Relaxed structures: P4/mmm TiAl(101) on P63/mmc Hf(0001)

2 cells of TiAl(101) on 3 of Hf(0001), with [1-1-1] along [1-100]; the film is strained by −1.8% and −3.3% in the plane and +1.1% along its normal. The learned potential PET-MAD placed the film on the substrate, for up to three pairs of terminations. DFT then relaxed up to 6 Å on each side of the interface, with the rest of the substrate held and the rest of the film rigid, and the same atoms of each slab alone.

The strained slab of P4/mmm TiAl(101) alone (10 Al and 10 Ti atoms), relaxed in r2SCAN+rVV10:
20
Lattice="0 5.5126 0 -4.7741 -2.7563 0 0 0 23.04" pbc="T T F"
Al -4.384 2.852 6.795
Al -1.997 4.23 6.795
Ti -4.38 0.086 6.934
Ti -1.993 1.464 6.935
Al -2.772 0.056 9.19
Al -0.385 1.435 9.19
Ti -2.776 2.823 9.199
Ti -0.389 4.201 9.199
Ti -3.558 -1.346 11.518
Ti -1.171 0.033 11.518
Al -3.558 1.412 11.521
Al -1.171 2.79 11.521
Ti -4.345 0.018 13.829
Ti -1.958 1.397 13.829
Al -4.345 2.776 13.851
Al -1.957 4.154 13.851
Ti -2.747 2.766 16.133
Ti -0.36 4.145 16.133
Al -2.738 -0.003 16.267
Al -0.351 1.375 16.267
